Computed properties of Mg2Sc2Si2O (I4/mmm)

This crystal was derived from Ca2Sc2Si2O (I4/mmm; itself a constructed crystal) by replacing Ca by Mg.

Method
The geometry is from r2SCAN (VASP, 520 eV cutoff) under symmetry constraints. Single-point runs followed with LDA (Quantum ESPRESSO). Values from PBEsol (VASP) and the machine-learned potential SevenNet-l3i5 follow a separate relaxation.

Computing times, on virtual CPUs of a shared Intel Xeon server
Method | k-points | One run
r2SCAN (VASP) | 9×9×9 | not given
r2SCAN (GPAW) | 9×9×9 | 24 min on 8 CPUs
PBEsol (VASP) | 9×9×9 | not given
LDA (Quantum ESPRESSO) | 9×9×9 | not given
LAK (VASP) | 9×9×9 | not given
r2SCAN-L (VASP) | 9×9×9 | not given
HSE06 (VASP) | 8×8×8 | not given
SevenNet-l3i5 | n/a | under 1 s on 1 CPU
One run is the wall time to compute the 7-atom cell from scratch, at fixed geometry with those k-points, plus any analysis of its bands, orbitals and charges, which differs between methods. HSE06 (VASP) takes its exact exchange from every second k-point along each axis.

The density of states is a broadened average over interpolated bands, and can be 20% or more from the value at the Fermi level itself.

Structure
The crystal is tetragonal (I4/mmm). Its primitive cell in fractional coordinates:
a, b, c = 4.215, 4.215, 7.715 Å; α, β, γ = 105.85°, 74.15°, 90°
O 0 0 0
Si 0.3658 0.6342 0.2684
Si 0.6342 0.3658 0.7316
Mg 0.1781 0.8219 0.6438
Mg 0.8219 0.1781 0.3562
Sc 0.5 0 0
Sc 0 0.5 0

Properties
Property | Method and value
Formation energy (eV/atom) | r2SCAN gives −1.139, PBEsol gives −1.101, SevenNet-l3i5 gives −1.008
Volume per atom (Å³) | r2SCAN gives 18.06, PBEsol gives 17.72, SevenNet-l3i5 gives 18.08
Bulk modulus (GPa) | PBEsol gives 87, SevenNet-l3i5 gives 70
Density of states at E_F (states/eV per atom) | r2SCAN gives 0.11, PBEsol gives 0.19, LDA gives 0.20
Shear modulus (GPa) | PBEsol gives 51, SevenNet-l3i5 gives 37
Debye temperature from elasticity (K) | PBEsol gives 539, SevenNet-l3i5 gives 461
Highest phonon at Γ (cm⁻¹) | PBEsol gives 533, SevenNet-l3i5 gives 362

It has no band gap in r2SCAN, and the states at the Fermi level are mainly Sc d. It has none in HSE06 either.

Stability
At 0 K, PBEsol finds no imaginary vibration at the zone centre, though SevenNet-l3i5 finds a vibration that is very soft or unstable.